Relaxed surfaces of PRa2 (R-3m)

Miller indices refer to the conventional cell with roughly a = 4.8 Å, c = 25.0 Å. A slab's termination, or an adsorbate's site, needn't be the most stable one. Unless it was free, the lattice is the bulk crystal's, which may come from another functional.

A (0001) slab (2 P and 4 Ra atoms), relaxed in r2SCAN+D4:
6
Lattice="4.7696 0 0 -2.3848 4.1306 0 0 0 27.7769" pbc="T T F"
Ra 0 0 8.028
P 0 2.754 9.722
Ra 2.385 1.377 11.571
Ra 0 2.754 16.206
P 2.385 1.377 18.055
Ra 0 0 19.749

A (1 0 -1 10) slab (7 P and 14 Ra atoms), relaxed in r2SCAN+D4:
21
Lattice="4.7696 0 0 0 16.0883 0 0 0 30.3407" pbc="T T F"
Ra 0 9.192 8.108
P 2.385 7.27 9.053
Ra 0 5.224 9.702
Ra 2.385 12.97 10.073
P 0 10.938 10.855
Ra 2.385 8.838 11.872
Ra 0 0.589 12.223
P 2.385 14.544 12.91
Ra 0 12.446 13.795
Ra 2.385 4.073 14.404
P 0 1.948 15.17
Ra 2.385 15.912 15.936
Ra 0 7.539 16.546
P 2.385 5.441 17.431
Ra 0 3.308 18.118
Ra 2.385 11.147 18.469
P 0 9.047 19.486
Ra 2.385 7.016 20.268
Ra 0 14.761 20.639
P 2.385 12.715 21.288
Ra 0 10.793 22.232

A (10-17) slab (6 P and 12 Ra atoms), relaxed in r2SCAN+D4:
18
Lattice="4.7696 0 0 -2.3848 12.7339 0 0 0 30.2934" pbc="T T F"
Ra 0 11.765 8.048
P 2.385 9.696 8.606
Ra 0 7.571 8.914
Ra 0 2.447 10.662
P 2.384 0.247 11.033
Ra 2.384 10.758 11.658
Ra 2.385 5.571 13.366
P 0 3.346 13.779
Ra 2.384 1.152 14.22
Ra 0 8.685 16.073
P 2.385 6.49 16.514
Ra 0 4.265 16.928
Ra 2.385 11.812 18.635
P 0 9.589 19.26
Ra 2.385 7.389 19.631
Ra 2.385 2.265 21.38
P 0 0.141 21.687
Ra 0 10.805 22.246

A (10-14) slab (5 P and 10 Ra atoms), relaxed in r2SCAN+D4:
15
Lattice="4.7696 0 0 0 9.9796 0 0 0 30.0442" pbc="T T F"
Ra 0 5.488 7.994
P 2.385 7.575 8.288
Ra 0 9.779 8.319
Ra 2.385 7.727 11.501
P 0 0.005 11.568
Ra 2.385 2.235 11.732
Ra 0 0.058 14.838
P 2.385 2.28 15.022
Ra 0 4.501 15.207
Ra 2.385 2.324 18.312
P 0 4.554 18.476
Ra 2.385 6.812 18.543
Ra 0 4.76 21.725
P 2.385 6.963 21.756
Ra 0 9.051 22.05
